Relaxed structures from a DFT study of interstitial H in amorphous In-Sn-Zn oxide (In:Sn:Zn = 3:1:2)

They can include metastable forms and reference structures, such as a clean host or a free molecule. Learned potentials proposed many of the starting structures, and made any amorphous part.

A periodic cell (HIn30O85Sn10Zn20, charge +1), relaxed in r2SCAN:
146
Lattice="12.2777 0 0 0 12.2777 0 0 0 12.2777" pbc="T T T"
O 0.756 1.729 0.004
In 11.845 10.212 0.039
O 4.18 12.123 0.032
Zn 2.499 6.031 0.177
O 4.45 6.428 0.198
O 10.66 2.597 0.261
Zn 5.735 7.897 0.303
O 8.867 4.543 0.434
Zn 5.425 4.806 0.449
O 7.869 1.467 0.52
O 2.292 4.208 0.594
O 4.408 9.404 0.551
O 11.063 12.061 0.709
O 1.709 10.594 0.779
O 4.763 3.102 1.039
O 1.665 7.477 1.193
O 9.699 7.034 1.319
Zn 7.557 11.976 1.284
Sn 11.853 7.077 1.437
O 11.874 4.989 1.489
O 6.928 8.714 1.545
In 9.022 8.97 1.625
O 2.547 1.19 1.66
In 9.122 2.583 1.789
O 11.56 9.087 1.848
In 0.291 1.609 2.116
O 6.401 5.093 2.128
In 8.453 5.709 2.255
In 2.949 3.47 2.423
O 8.814 10.924 2.351
Zn 4.201 0.559 2.515
In 5.369 9.896 2.512
O 6.027 12.002 2.491
Zn 5.941 3.122 2.597
Zn 10.595 11.765 2.623
Zn 2.762 7.405 2.872
In 1.811 10.567 2.918
O 0.405 12.055 3.044
O 10.511 1.485 3.074
O 9.608 4.181 3.217
O 3.381 5.495 3.187
O 7.52 2.379 3.285
O 1.012 3.121 3.393
Zn 5.435 6.161 3.432
O 11.841 6.758 3.445
O 4.629 8.06 3.397
O 3.736 11.127 3.428
O 4.348 2.358 3.566
In 11.637 4.656 3.603
O 9.349 8.459 3.768
O 1.592 8.704 3.85
Zn 6.777 0.715 4.133
In 11.515 8.736 4.078
O 7.701 5.947 4.255
O 10.853 10.76 4.428
Zn 7.882 3.933 4.608
O 6.483 9.897 4.615
In 8.748 10.344 4.598
O 8.326 -0.001 5.01
Zn 0.052 11.918 5.011
Zn 3.108 5.755 5.094
H 6.213 10.728 5.052
In 9.836 1.392 5.177
O 1.589 10.891 5.337
In 8.74 7.262 5.447
O 6.042 3.897 5.527
O 5.073 6.358 5.463
In 5.249 8.387 5.53
In 3.515 11.769 5.542
O 5.451 0.524 5.608
O 12.245 4.557 5.561
In 4.477 2.543 5.7
In 1.154 2.864 5.709
O 11.871 1.306 5.868
O 2.656 1.392 5.92
O 8.559 2.778 5.965
Sn 1.807 8.942 5.997
O 3.763 9.671 6.046
O 2.983 4.118 6.082
O 2.016 6.924 6.133
O 12.092 8.652 6.129
O 8.821 9.192 6.381
Zn 0.066 6.315 6.491
O 10.389 6.721 6.558
Sn 6.12 5.329 6.902
O 7.6 6.637 7.215
O 9.692 0.865 7.463
In 10.52 9.024 7.604
Zn 5.72 0.435 7.703
O 5.356 8.371 7.678
O 3.984 11.802 7.705
O 10.026 4.018 7.824
O 4.571 2.216 7.897
In 11.678 0.541 7.954
Sn 8.559 2.598 7.972
O 1.312 2.982 7.977
In 2.507 4.846 8.033
O 2.131 9.194 8.021
O 7.02 4.014 8.246
O 1.307 12.158 8.188
In 2.718 1.296 8.29
O 4.617 5.462 8.289
In 9.556 6.05 8.345
Sn 4.066 9.871 8.324
Zn 8.771 11.651 8.317
O 0.633 5.722 8.413
O 11.314 10.756 8.395
O 7.378 0.813 8.583
In 11.795 3.859 8.898
In 7.031 8.509 8.978
O 8.647 9.871 9.037
O 10.918 7.632 9.121
O 5.81 10.493 9.21
In 0.966 10.428 9.31
In 5.285 3.41 9.438
O 11.557 1.849 9.6
O 8.321 6.881 9.948
O 3.253 4.175 10.021
Zn 0.464 7.076 9.989
O 8.502 2.77 10.052
O 10.153 4.935 10.238
In 4.499 6.401 10.26
O 3.202 10.221 10.25
O 9.499 0.112 10.529
O 2.772 1.473 10.586
O 5.816 1.773 10.62
O 5.702 8.09 10.591
In 8.085 4.782 10.724
O 2.481 7.014 10.671
Sn 7.686 1.086 10.797
O 0.324 4.199 10.834
O 6.014 4.842 10.85
Zn 9.988 7.663 10.871
O 0.587 9.014 10.87
Zn 8.804 10.547 10.877
O 0.489 11.785 10.968
Sn 1.941 3.182 11.237
In 5.184 10.62 11.2
Sn 11.213 0.993 11.362
O 7.151 11.426 11.611
O 11.577 6.67 11.728
In 2.525 8.873 11.849
O 9.849 9.346 11.903
Sn 10.952 4.593 12.039
Sn 2.173 0.129 12.127
Zn 4.843 1.612 12.205

A periodic cell (HIn30O85Sn10Zn20, charge +1), relaxed in HSE06:
146
Lattice="12.2777 0 0 0 12.2777 0 0 0 12.2777" pbc="T T T"
O 0.741 1.73 0.031
In 11.84 10.204 0.036
O 4.15 12.14 0.012
O 10.643 2.6 0.241
Zn 2.517 6.038 0.191
O 4.467 6.413 0.196
Zn 5.73 7.914 0.271
O 8.875 4.56 0.423
O 7.892 1.467 0.53
Zn 5.451 4.796 0.451
O 4.406 9.419 0.524
O 2.302 4.206 0.598
O 11.059 12.043 0.694
O 1.711 10.598 0.778
O 4.767 3.101 1.052
O 1.653 7.478 1.183
O 9.692 7.032 1.348
Zn 7.548 11.973 1.283
Sn 11.842 7.078 1.423
O 11.878 4.998 1.47
O 6.914 8.737 1.527
In 9.007 8.958 1.626
O 2.546 1.188 1.658
In 9.141 2.567 1.797
O 11.556 9.073 1.827
In 0.312 1.603 2.139
O 6.41 5.109 2.147
In 8.474 5.683 2.271
O 8.809 10.907 2.343
In 2.952 3.485 2.426
Zn 4.196 0.571 2.538
In 5.366 9.896 2.503
O 6.019 11.994 2.494
Zn 5.942 3.134 2.612
Zn 10.588 11.761 2.608
Zn 2.719 7.417 2.884
In 1.824 10.585 2.907
O 0.419 12.054 3.038
O 10.522 1.471 3.078
O 9.651 4.158 3.18
O 3.359 5.506 3.204
O 7.525 2.385 3.287
O 1.023 3.122 3.384
Zn 5.377 6.175 3.396
O 11.855 6.758 3.423
O 4.607 8.078 3.391
O 3.736 11.132 3.434
O 4.336 2.379 3.573
In 11.658 4.661 3.58
O 9.355 8.455 3.773
O 1.571 8.745 3.839
Zn 6.787 0.711 4.139
In 11.518 8.733 4.055
O 7.784 5.909 4.275
O 10.855 10.753 4.395
Zn 7.884 3.92 4.63
O 6.491 9.877 4.616
In 8.765 10.33 4.596
H 6.225 10.705 5.045
Zn 0.047 11.903 4.999
O 8.343 12.259 5
Zn 3.123 5.758 5.133
In 9.84 1.378 5.185
O 1.6 10.911 5.352
O 6.026 3.899 5.543
O 12.25 4.536 5.532
O 5.094 6.37 5.456
In 8.772 7.252 5.455
In 5.231 8.395 5.521
O 5.437 0.546 5.606
In 3.516 11.773 5.552
In 4.462 2.553 5.705
In 1.143 2.852 5.723
O 11.862 1.286 5.88
O 2.655 1.399 5.923
O 8.577 2.762 5.974
Sn 1.793 8.969 5.989
O 3.753 9.671 6.037
O 2.969 4.118 6.108
O 1.989 6.963 6.083
O 12.084 8.697 6.102
O 8.86 9.182 6.376
Zn 0.088 6.283 6.487
O 10.414 6.714 6.567
Sn 6.122 5.333 6.902
O 7.61 6.615 7.198
O 9.691 0.867 7.482
In 10.549 9.022 7.592
Zn 5.711 0.467 7.69
O 5.372 8.41 7.656
O 3.988 11.797 7.704
O 10.024 4.014 7.847
O 4.543 2.224 7.912
In 11.668 0.53 7.971
Sn 8.56 2.597 7.977
O 1.298 2.961 7.983
O 2.132 9.218 8.007
In 2.515 4.789 8.07
O 7.011 3.996 8.221
O 1.298 12.17 8.216
In 2.711 1.29 8.296
O 4.62 5.454 8.289
In 9.569 6.05 8.341
Sn 4.062 9.872 8.32
Zn 8.743 11.66 8.327
O 0.657 5.689 8.415
O 11.331 10.745 8.399
O 7.37 0.831 8.582
In 11.789 3.844 8.915
In 7.018 8.516 8.984
O 8.616 9.88 9.045
O 10.929 7.634 9.107
O 5.781 10.473 9.238
In 0.977 10.435 9.318
In 5.31 3.406 9.432
O 11.551 1.836 9.612
O 8.334 6.869 9.925
O 8.48 2.781 10.044
O 3.259 4.16 10.036
Zn 0.469 7.066 9.99
O 10.163 4.929 10.241
O 3.194 10.207 10.237
In 4.497 6.373 10.268
O 9.49 0.13 10.547
O 2.747 1.485 10.609
O 5.828 1.785 10.627
O 5.713 8.032 10.563
In 8.099 4.791 10.724
O 2.493 7.016 10.679
Sn 7.691 1.104 10.815
O 0.319 4.182 10.842
O 6.032 4.828 10.845
Zn 9.992 7.675 10.852
O 0.59 9.027 10.872
Zn 8.791 10.56 10.885
O 0.494 11.791 10.981
In 5.158 10.662 11.199
Sn 1.933 3.184 11.256
Sn 11.212 0.994 11.375
O 7.132 11.454 11.605
O 11.562 6.669 11.727
In 2.52 8.878 11.839
O 9.836 9.346 11.903
Sn 10.943 4.59 12.039
Sn 2.151 0.136 12.141
Zn 4.808 1.632 12.181

A periodic cell (HIn30O85Sn10Zn20, charge +1), relaxed in r2SCAN:
146
Lattice="12.2777 0 0 0 12.2777 0 0 0 12.2777" pbc="T T T"
O 0.761 1.761 0.047
In 11.86 10.229 0.062
O 4.181 12.151 0.093
Zn 2.506 6.067 0.18
O 4.452 6.435 0.173
O 10.641 2.618 0.279
Zn 5.734 7.907 0.289
O 8.847 4.567 0.43
Zn 5.422 4.816 0.446
O 7.826 1.506 0.511
O 2.287 4.252 0.619
O 4.429 9.42 0.552
O 1.714 10.593 0.819
O 11.135 12.101 0.772
O 4.742 3.107 1.013
O 1.664 7.499 1.199
O 9.713 7.035 1.321
Zn 7.567 11.996 1.273
O 11.876 5.004 1.492
Sn 11.858 7.095 1.451
O 6.972 8.669 1.495
In 9.045 8.977 1.637
O 2.519 1.171 1.734
In 9.097 2.582 1.805
O 11.557 9.105 1.866
O 6.387 5.077 2.133
In 0.244 1.582 2.156
In 8.427 5.739 2.253
O 8.817 10.937 2.339
Zn 4.246 0.496 2.411
In 2.938 3.491 2.433
O 6.056 11.995 2.493
Zn 5.944 3.083 2.558
In 5.486 9.836 2.605
Zn 10.591 11.738 2.683
Zn 2.767 7.412 2.87
In 1.834 10.558 2.96
O 10.489 1.478 3.095
O 0.414 12.038 3.114
O 9.585 4.194 3.199
O 3.361 5.479 3.207
O 7.503 2.348 3.297
O 0.985 3.116 3.41
Zn 5.426 6.171 3.436
O 4.593 8.013 3.357
O 3.77 11.11 3.425
O 4.342 2.36 3.539
O 11.853 6.771 3.456
In 11.612 4.674 3.592
O 9.383 8.457 3.777
O 1.585 8.695 3.88
In 11.503 8.755 4.107
Zn 6.756 0.629 4.165
O 7.69 5.954 4.26
H 2.565 1.41 4.383
O 6.581 9.712 4.467
O 10.805 10.771 4.492
Zn 7.879 3.924 4.591
In 8.623 10.316 4.609
Zn 3.119 5.761 5.11
Zn 0.066 11.856 5.077
O 8.303 12.265 5.085
In 9.828 1.352 5.194
O 2.55 1.339 5.352
In 8.728 7.283 5.444
O 1.649 10.879 5.392
O 6.043 3.936 5.51
O 5.05 6.4 5.49
In 5.401 8.432 5.521
In 3.642 11.658 5.525
O 5.404 0.63 5.639
O 12.169 4.582 5.567
In 4.494 2.588 5.666
In 1.048 2.9 5.745
O 11.866 1.28 5.9
O 8.577 2.785 5.955
O 2.939 4.062 6.049
Sn 1.838 8.911 6.015
O 12.118 8.652 6.15
O 3.807 9.601 6.07
O 2.006 6.882 6.178
O 8.824 9.194 6.421
Zn 0.048 6.332 6.5
O 10.382 6.745 6.565
Sn 6.114 5.364 6.89
O 7.614 6.631 7.223
O 9.682 0.863 7.49
In 10.54 9.034 7.605
Zn 5.69 0.458 7.697
O 5.393 8.365 7.703
O 3.95 11.818 7.689
O 10.022 4.023 7.835
O 4.452 2.227 7.863
O 1.324 2.919 7.945
In 11.66 0.528 7.991
Sn 8.546 2.61 7.957
In 2.495 4.825 8.017
O 2.155 9.186 8.041
O 6.982 3.998 8.208
Zn 8.668 11.639 8.212
O 1.321 12.184 8.173
O 4.595 5.44 8.285
Sn 4.088 9.862 8.326
O 0.622 5.684 8.419
In 9.565 6.066 8.35
O 11.361 10.744 8.42
In 2.721 1.273 8.532
O 7.354 0.832 8.555
In 11.782 3.855 8.921
In 7.053 8.527 8.99
O 8.644 9.915 9.039
O 10.938 7.642 9.131
O 5.799 10.54 9.214
In 1.004 10.437 9.327
In 5.267 3.426 9.4
O 11.601 1.851 9.629
O 8.476 2.79 10.035
O 3.215 4.134 10.005
O 8.332 6.907 9.955
Zn 0.471 7.084 10.003
O 10.145 4.943 10.243
In 4.499 6.425 10.241
O 3.204 10.263 10.255
O 5.787 1.756 10.55
O 9.514 0.158 10.586
O 5.697 8.108 10.576
O 2.795 1.49 10.687
In 8.075 4.804 10.726
O 2.479 7.025 10.662
Sn 7.679 1.104 10.789
O 6 4.843 10.83
O 0.303 4.211 10.854
Zn 10.003 7.69 10.881
O 0.609 9.035 10.894
Zn 8.834 10.588 10.869
O 0.516 11.812 10.99
In 5.186 10.644 11.222
Sn 1.919 3.214 11.287
Sn 11.22 1.017 11.401
O 7.155 11.453 11.597
O 11.581 6.686 11.736
In 2.548 8.893 11.864
O 9.87 9.38 11.903
Zn 4.821 1.649 12.14
Sn 10.925 4.621 12.057
Sn 2.158 0.133 12.207

A periodic cell (HIn30O85Sn10Zn20, charge +1), relaxed in HSE06:
146
Lattice="12.2777 0 0 0 12.2777 0 0 0 12.2777" pbc="T T T"
O 0.749 1.761 0.067
In 11.852 10.223 0.058
O 4.152 12.168 0.072
Zn 2.522 6.071 0.195
O 4.467 6.417 0.171
O 10.627 2.62 0.262
Zn 5.721 7.927 0.261
O 8.856 4.587 0.417
Zn 5.448 4.804 0.45
O 7.85 1.504 0.521
O 4.415 9.429 0.514
O 2.304 4.244 0.621
O 1.713 10.599 0.814
O 11.131 12.088 0.757
O 4.752 3.104 1.032
O 1.652 7.497 1.189
O 9.704 7.034 1.35
Zn 7.556 11.989 1.272
Sn 11.846 7.097 1.437
O 11.881 5.014 1.472
O 6.954 8.709 1.471
In 9.027 8.965 1.637
O 2.519 1.165 1.726
In 9.116 2.562 1.815
O 11.551 9.092 1.843
In 0.261 1.575 2.173
O 6.397 5.099 2.151
In 8.452 5.708 2.27
O 8.81 10.919 2.327
Zn 4.24 0.502 2.425
In 2.937 3.506 2.44
O 6.048 11.992 2.497
Zn 5.941 3.105 2.588
In 5.497 9.837 2.616
Zn 10.579 11.732 2.668
Zn 2.727 7.431 2.881
In 1.849 10.579 2.943
O 10.501 1.462 3.098
O 0.427 12.036 3.104
O 9.632 4.167 3.162
O 3.34 5.49 3.225
O 7.509 2.359 3.299
O 0.994 3.115 3.395
Zn 5.364 6.186 3.399
O 11.864 6.773 3.433
O 4.57 8.034 3.35
O 3.77 11.117 3.434
O 4.323 2.381 3.553
In 11.634 4.681 3.567
O 9.387 8.454 3.781
O 1.565 8.742 3.866
In 11.505 8.756 4.082
Zn 6.764 0.632 4.17
O 7.782 5.912 4.28
H 2.591 1.447 4.397
O 6.592 9.684 4.466
O 10.805 10.767 4.46
Zn 7.89 3.913 4.614
In 8.632 10.298 4.611
Zn 3.134 5.765 5.15
Zn 0.061 11.845 5.06
O 8.319 12.249 5.065
In 9.831 1.336 5.201
O 2.55 1.359 5.359
O 1.658 10.9 5.404
O 6.029 3.937 5.523
O 12.178 4.562 5.535
O 5.073 6.41 5.484
In 8.762 7.272 5.451
In 5.387 8.442 5.52
In 3.636 11.663 5.532
O 5.386 0.645 5.636
In 4.485 2.599 5.678
In 1.036 2.889 5.759
O 11.858 1.264 5.909
O 8.596 2.766 5.967
Sn 1.825 8.94 6.004
O 2.929 4.063 6.076
O 1.979 6.927 6.123
O 12.11 8.698 6.119
O 3.798 9.607 6.06
O 8.862 9.179 6.416
Zn 0.071 6.302 6.493
O 10.409 6.738 6.576
Sn 6.117 5.365 6.889
O 7.622 6.61 7.207
O 9.685 0.865 7.51
In 10.57 9.029 7.589
Zn 5.683 0.482 7.688
O 5.406 8.406 7.685
O 3.954 11.815 7.689
O 4.429 2.231 7.881
O 10.02 4.018 7.856
In 11.656 0.519 8.005
Sn 8.548 2.606 7.962
O 1.314 2.894 7.951
O 2.155 9.209 8.025
In 2.505 4.758 8.057
O 6.974 3.98 8.184
Zn 8.661 11.649 8.238
O 1.314 12.191 8.202
O 4.599 5.429 8.286
In 9.577 6.064 8.345
Sn 4.08 9.866 8.323
O 0.648 5.645 8.415
O 11.371 10.736 8.418
O 7.349 0.846 8.555
In 2.716 1.264 8.55
In 11.774 3.842 8.937
In 7.04 8.531 8.996
O 10.952 7.641 9.115
O 8.61 9.919 9.053
O 5.767 10.519 9.246
In 1.008 10.44 9.332
In 5.294 3.421 9.396
O 11.592 1.84 9.638
O 8.346 6.892 9.931
O 8.453 2.799 10.028
O 3.222 4.114 10.022
Zn 0.475 7.072 10.005
O 10.155 4.934 10.245
O 3.189 10.254 10.24
In 4.497 6.395 10.251
O 5.707 8.047 10.548
O 9.504 0.172 10.603
O 5.798 1.769 10.562
O 2.765 1.498 10.698
In 8.089 4.813 10.725
O 2.49 7.024 10.67
Sn 7.683 1.121 10.807
O 6.018 4.828 10.827
O 0.3 4.194 10.862
Zn 10.008 7.703 10.859
O 0.607 9.046 10.896
Zn 8.815 10.597 10.881
O 0.516 11.817 11.002
In 5.158 10.681 11.223
Sn 1.91 3.212 11.305
Sn 11.218 1.017 11.411
O 7.134 11.482 11.59
O 11.563 6.685 11.735
In 2.539 8.897 11.85
O 9.858 9.379 11.903
Zn 4.801 1.665 12.131
Sn 10.918 4.617 12.058
Sn 2.138 0.137 12.215

A periodic cell (HIn30O85Sn10Zn20, charge -1), relaxed in r2SCAN:
146
Lattice="12.2777 0 0 0 12.2777 0 0 0 12.2777" pbc="T T T"
O 0.75 1.72 0.021
Zn 2.51 6.02 0.054
O 4.442 6.481 0.078
In 11.826 10.234 0.066
O 10.629 2.623 0.236
O 8.838 4.571 0.388
Zn 5.397 4.84 0.368
O 7.886 1.484 0.503
Zn 5.72 7.877 0.454
O 2.294 4.222 0.585
O 4.375 9.401 0.66
O 1.697 10.603 0.8
O 11.089 12.096 0.757
O 4.767 3.131 1.008
O 1.682 7.435 1.178
O 9.722 7.024 1.296
Zn 7.556 11.998 1.263
Sn 11.87 7.07 1.42
O 11.864 4.983 1.464
O 2.575 1.152 1.622
O 6.979 8.652 1.605
In 9.04 8.964 1.619
In 9.118 2.592 1.79
O 11.576 9.076 1.84
In 0.342 1.573 2.128
O 6.362 5.129 2.074
In 8.415 5.737 2.202
O 8.828 10.939 2.291
In 2.976 3.533 2.426
O 6.019 12.08 2.448
Zn 4.203 0.583 2.547
Zn 5.942 3.138 2.569
In 5.457 9.909 2.584
Zn 10.583 11.788 2.663
Zn 2.805 7.407 2.854
In 1.871 10.571 2.938
O 10.55 1.527 3.063
O 0.452 12.045 3.092
O 9.586 4.216 3.184
O 3.419 5.505 3.218
O 7.507 2.381 3.271
O 1.039 3.126 3.367
O 11.875 6.751 3.429
O 4.62 8.053 3.404
Zn 5.502 6.221 3.48
O 3.775 11.148 3.483
O 4.342 2.378 3.559
In 11.63 4.651 3.57
O 9.393 8.442 3.733
O 1.617 8.702 3.845
In 11.511 8.743 4.067
Zn 6.747 0.618 4.168
O 7.658 5.976 4.201
O 6.597 9.868 4.364
O 10.833 10.768 4.41
Zn 7.849 3.94 4.573
In 8.652 10.335 4.557
O 8.386 0.036 4.948
Zn 0.075 11.847 5.047
Zn 3.204 5.796 5.141
In 9.853 1.43 5.163
In 8.743 7.271 5.408
O 1.66 10.863 5.373
O 5.998 3.943 5.466
O 12.21 4.506 5.53
O 5.094 6.49 5.55
In 5.503 8.541 5.498
In 3.598 11.722 5.587
O 5.455 0.575 5.674
In 4.484 2.529 5.722
In 1.173 2.849 5.678
O 11.881 1.278 5.845
O 2.659 1.367 5.908
O 8.557 2.816 5.942
Sn 1.837 8.906 6.001
O 2.98 4.117 6.071
O 1.981 6.892 6.129
O 12.11 8.687 6.097
O 3.841 9.556 6.207
O 8.932 9.188 6.323
Zn 0.065 6.267 6.458
O 10.413 6.701 6.504
Sn 6.103 5.321 6.891
H 6.582 8.906 6.95
O 7.658 6.532 7.149
O 9.682 0.914 7.457
In 10.559 9.038 7.565
O 3.89 11.779 7.735
Zn 5.687 0.331 7.809
O 10.027 4.022 7.811
In 11.67 0.609 7.943
O 4.566 2.183 7.93
O 1.265 2.964 7.934
Sn 8.54 2.619 7.956
In 2.498 4.825 8.043
O 1.981 9.222 8.037
O 7.002 3.986 8.225
O 1.261 12.174 8.221
In 2.698 1.295 8.278
O 4.611 5.318 8.28
In 9.546 6.068 8.293
Zn 8.832 11.67 8.334
O 0.625 5.714 8.403
Sn 3.923 9.829 8.4
O 11.231 10.82 8.382
O 4.801 7.995 8.474
O 7.383 0.804 8.617
In 11.782 3.876 8.903
In 6.923 8.632 8.917
O 8.623 9.899 9.03
O 10.934 7.657 9.091
O 5.736 10.547 9.09
In 0.859 10.452 9.328
In 5.221 3.474 9.441
O 11.556 1.869 9.621
O 8.307 6.903 9.877
O 8.528 2.796 10.037
O 3.166 4.109 10.004
Zn 0.472 7.106 9.969
In 4.592 6.721 10.143
O 10.147 4.975 10.208
O 3.164 10.232 10.322
O 9.506 0.122 10.552
O 2.729 1.442 10.575
O 2.474 7.062 10.633
O 5.845 1.903 10.668
In 8.063 4.819 10.665
Sn 7.685 1.12 10.777
O 0.304 4.197 10.845
O 5.997 4.982 10.776
Zn 9.964 7.68 10.825
O 5.966 8.387 10.847
O 0.557 9.035 10.898
Zn 8.77 10.546 10.873
O 0.459 11.791 10.989
In 5.238 10.499 11.207
Sn 1.909 3.153 11.253
Sn 11.203 1.009 11.384
O 7.137 11.461 11.577
O 11.575 6.682 11.705
In 2.504 8.88 11.903
O 9.85 9.357 11.887
Sn 10.918 4.616 12.017
Sn 2.21 0.093 12.096
Zn 4.87 1.58 12.236
O 4.22 12.093 12.23

A periodic cell (HIn30O85Sn10Zn20, charge -1), relaxed in HSE06:
146
Lattice="12.2777 0 0 0 12.2777 0 0 0 12.2777" pbc="T T T"
O 0.739 1.723 0.045
Zn 2.53 6.03 0.062
O 4.464 6.476 0.061
In 11.819 10.23 0.065
O 10.616 2.629 0.223
O 8.851 4.594 0.367
Zn 5.416 4.831 0.358
Zn 5.707 7.906 0.446
O 7.908 1.483 0.509
O 2.308 4.222 0.588
O 4.359 9.414 0.653
O 11.089 12.084 0.747
O 1.694 10.604 0.798
O 4.764 3.125 1.007
O 1.676 7.435 1.171
O 9.716 7.027 1.323
Zn 7.541 11.997 1.261
O 11.867 4.995 1.444
Sn 11.862 7.073 1.405
O 2.573 1.127 1.616
O 6.967 8.694 1.593
In 9.027 8.956 1.624
In 9.14 2.57 1.8
O 11.575 9.064 1.822
In 0.365 1.559 2.147
O 6.375 5.135 2.073
In 8.438 5.704 2.204
O 8.82 10.926 2.282
In 2.983 3.556 2.433
O 6.013 12.072 2.459
Zn 4.198 0.589 2.568
Zn 5.943 3.136 2.563
In 5.463 9.91 2.603
Zn 10.57 11.783 2.653
Zn 2.788 7.417 2.863
In 1.886 10.583 2.924
O 10.561 1.512 3.07
O 9.626 4.195 3.148
O 0.468 12.039 3.092
O 3.412 5.513 3.236
O 7.513 2.389 3.268
O 1.052 3.124 3.351
O 11.883 6.753 3.406
O 4.62 8.057 3.405
In 11.651 4.656 3.542
Zn 5.49 6.222 3.468
O 3.773 11.15 3.497
O 4.33 2.394 3.559
O 9.398 8.441 3.74
O 1.614 8.736 3.834
In 11.514 8.741 4.044
Zn 6.755 0.614 4.18
O 7.71 5.949 4.196
O 6.603 9.847 4.38
O 10.832 10.759 4.385
Zn 7.845 3.927 4.588
In 8.658 10.318 4.562
O 8.402 0.019 4.94
Zn 0.071 11.829 5.038
In 9.855 1.416 5.171
Zn 3.218 5.798 5.175
In 8.769 7.252 5.407
O 1.671 10.873 5.388
O 5.982 3.938 5.479
O 12.219 4.489 5.495
In 5.495 8.538 5.506
O 5.115 6.489 5.553
In 3.592 11.728 5.597
O 5.438 0.587 5.674
In 4.47 2.532 5.726
In 1.162 2.84 5.692
O 11.871 1.258 5.858
O 2.654 1.378 5.908
O 8.578 2.805 5.948
Sn 1.828 8.926 5.992
O 2.967 4.118 6.096
O 1.962 6.926 6.085
O 12.108 8.728 6.066
O 3.842 9.553 6.213
O 8.951 9.168 6.322
Zn 0.086 6.235 6.452
O 10.438 6.701 6.507
Sn 6.105 5.312 6.894
H 6.605 8.839 6.959
O 7.69 6.467 7.112
O 9.679 0.921 7.476
In 10.587 9.032 7.541
O 3.873 11.778 7.733
Zn 5.67 0.345 7.822
O 10.027 4.019 7.829
O 4.538 2.188 7.944
O 1.251 2.948 7.938
In 11.657 0.601 7.959
Sn 8.54 2.622 7.958
O 1.971 9.246 8.022
In 2.505 4.774 8.075
O 6.986 3.959 8.201
In 2.687 1.291 8.285
O 4.615 5.319 8.282
In 9.557 6.068 8.283
O 1.247 12.19 8.254
O 0.647 5.684 8.403
Sn 3.906 9.829 8.398
O 11.243 10.806 8.373
Zn 8.808 11.686 8.351
O 4.794 8.009 8.492
O 7.376 0.823 8.626
In 11.776 3.864 8.919
In 6.904 8.678 8.928
O 10.942 7.661 9.072
O 8.595 9.921 9.05
O 5.706 10.558 9.087
In 0.858 10.458 9.333
In 5.235 3.48 9.436
O 11.549 1.859 9.633
O 8.317 6.89 9.853
O 8.511 2.811 10.028
O 3.166 4.086 10.014
Zn 0.474 7.101 9.968
In 4.6 6.735 10.146
O 10.162 4.971 10.206
O 3.161 10.213 10.311
O 9.5 0.143 10.573
O 2.709 1.452 10.602
O 2.485 7.072 10.639
O 5.859 1.927 10.672
In 8.078 4.832 10.661
Sn 7.689 1.141 10.789
O 6.015 4.986 10.762
Zn 9.965 7.695 10.803
O 5.968 8.407 10.84
O 0.301 4.182 10.853
O 0.556 9.05 10.898
Zn 8.762 10.565 10.892
O 0.462 11.796 11.001
In 5.221 10.512 11.202
Sn 1.901 3.154 11.274
Sn 11.205 1.013 11.397
O 7.116 11.487 11.568
O 11.561 6.685 11.704
In 2.496 8.886 11.899
O 9.839 9.358 11.891
Sn 10.913 4.615 12.014
Sn 2.192 0.093 12.106
Zn 4.825 1.592 12.193
O 4.194 12.097 12.196
